Relaxed structures: BeSc3PS4

In BeSc3PS4, every Sc atom was replaced by Y or Bi. Each began in the structure of BeSc3PS4, and the atoms and the lattice relaxed within its symmetry.

BeY3PS4 (P-43m), held on the lattice of BeSc3PS4, relaxed in PBE (VASP):
{"group": "P-43m", "cell": {"a": 5.618}, "sites": [["Be", "1b", 0.5, 0.5, 0.5], ["P", "1a", 0, 0, 0], ["S", "4e", 0.2982, 0.2982, 0.2982], ["Y", "3d", 0, 0, 0.5]]}
